Relaxed structures from a DFT study of CH3N(CH2)CH2 adsorbed on Al/Ir-terminated IrAl(110)

They can include metastable forms and reference structures, such as a clean host or a free molecule. Learned potentials proposed many of the starting structures, and made any amorphous part.

A slab (Al32C3H7Ir32N), relaxed in rev-vdW-DF2 with the first 32 atoms held:
75
Lattice="10.4141 0 0 -3.4714 9.8185 0 0 0 22.5" pbc="T T F"
Ir 0.868 1.227 6
Al 3.471 1.227 6
Ir 6.075 1.227 6
Al 8.678 1.227 6
Al 0 3.682 6
Ir 2.603 3.682 6
Al 5.207 3.682 6
Ir 7.81 3.682 6
Ir -0.868 6.136 6
Al 1.736 6.136 6
Ir 4.339 6.136 6
Al 6.943 6.136 6
Al -1.736 8.591 6
Ir 0.868 8.591 6
Al 3.471 8.591 6
Ir 6.075 8.591 6
Al 0 0 8.126
Ir 2.603 0 8.126
Al 5.207 0 8.126
Ir 7.81 0 8.126
Ir -0.868 2.455 8.126
Al 1.736 2.455 8.126
Ir 4.339 2.455 8.126
Al 6.943 2.455 8.126
Al -1.736 4.909 8.126
Ir 0.868 4.909 8.126
Al 3.471 4.909 8.126
Ir 6.075 4.909 8.126
Ir -2.603 7.364 8.126
Al 0 7.364 8.126
Ir 2.603 7.364 8.126
Al 5.207 7.364 8.126
Ir 0.873 1.227 10.196
Ir 6.073 1.226 10.193
Ir 2.605 3.677 10.196
Ir 7.797 3.703 10.217
Ir -0.893 6.142 10.217
Ir 4.362 6.109 10.203
Ir 0.868 8.594 10.193
Ir 6.108 8.579 10.204
Al 3.471 1.228 10.257
Al 8.68 1.222 10.251
Al -0.001 3.683 10.282
Al 5.201 3.674 10.296
Al 1.742 6.137 10.251
Al 6.939 6.139 10.333
Al -1.731 8.6 10.296
Al 3.483 8.583 10.276
Ir 2.627 0.039 12.28
Ir 7.815 0.022 12.271
Ir 4.311 2.42 12.28
Ir 9.514 2.43 12.262
Ir 0.88 4.948 12.262
Ir 2.584 7.353 12.271
Al 6.913 2.455 12.435
Ir 6.022 4.946 12.392
Al -0.01 7.392 12.436
Ir 7.758 7.402 12.392
Al 0.008 0.015 12.519
Al 1.7 2.48 12.51
Al 3.46 4.897 12.519
Al 5.159 7.398 12.466
Al 1.753 9.807 12.528
Al -1.678 4.869 12.616
C 6.752 4.765 14.399
C -2.242 6.774 14.4
N 8.156 5.278 14.495
H 6.756 3.741 14.802
H -1.276 7.111 14.804
H 6.102 5.37 15.058
H 7.385 7.184 15.058
H 8.88 3.676 15.655
C -1.546 4.775 15.685
H -0.509 5.137 15.66
H 8.37 5.122 16.607

A slab (Al32C3H7Ir32N), relaxed in rev-vdW-DF2 with the first 32 atoms held:
75
Lattice="10.4141 0 0 -3.4714 9.8185 0 0 0 22.5" pbc="T T F"
Ir 0.868 1.227 6
Al 3.471 1.227 6
Ir 6.075 1.227 6
Al 8.678 1.227 6
Al 0 3.682 6
Ir 2.603 3.682 6
Al 5.207 3.682 6
Ir 7.81 3.682 6
Ir -0.868 6.136 6
Al 1.736 6.136 6
Ir 4.339 6.136 6
Al 6.943 6.136 6
Al -1.736 8.591 6
Ir 0.868 8.591 6
Al 3.471 8.591 6
Ir 6.075 8.591 6
Al 0 0 8.126
Ir 2.603 0 8.126
Al 5.207 0 8.126
Ir 7.81 0 8.126
Ir -0.868 2.455 8.126
Al 1.736 2.455 8.126
Ir 4.339 2.455 8.126
Al 6.943 2.455 8.126
Al -1.736 4.909 8.126
Ir 0.868 4.909 8.126
Al 3.471 4.909 8.126
Ir 6.075 4.909 8.126
Ir -2.603 7.364 8.126
Al 0 7.364 8.126
Ir 2.603 7.364 8.126
Al 5.207 7.364 8.126
Ir 6.073 1.224 10.205
Ir 0.826 1.26 10.21
Ir 2.599 3.686 10.199
Ir 7.802 3.669 10.224
Ir -0.86 6.147 10.187
Ir 4.384 6.108 10.211
Ir 0.868 8.592 10.194
Ir 6.08 8.589 10.199
Al 3.452 1.219 10.254
Al 8.67 1.225 10.311
Al 0.001 3.693 10.289
Al 5.208 3.673 10.311
Al 1.756 6.144 10.263
Al 6.952 6.141 10.289
Al -1.735 8.613 10.263
Al 3.47 8.57 10.254
Ir 2.595 0.01 12.274
Ir 4.28 2.405 12.267
Ir 0.894 4.955 12.274
Ir -2.569 7.403 12.273
Ir 2.616 7.358 12.275
Ir 4.312 9.746 12.267
Ir -0.868 2.476 12.376
Ir 6.095 4.918 12.375
Al -1.7 4.958 12.356
Al 10.406 0.013 12.491
Al 1.704 2.455 12.525
Al 3.487 4.906 12.491
Al 5.218 7.335 12.524
Al 0.028 7.404 12.546
Al 1.71 9.781 12.534
Al 6.871 2.354 12.555
N 7.27 2.917 14.425
C 8.771 2.851 14.36
C 6.719 4.315 14.357
H 9.079 1.956 14.914
H -1.215 3.727 14.877
H 5.776 4.318 14.916
H 7.411 5.006 14.868
H 7.085 1.124 15.52
H 5.632 2.162 15.518
C 6.73 2.163 15.575
H 7.056 2.622 16.523
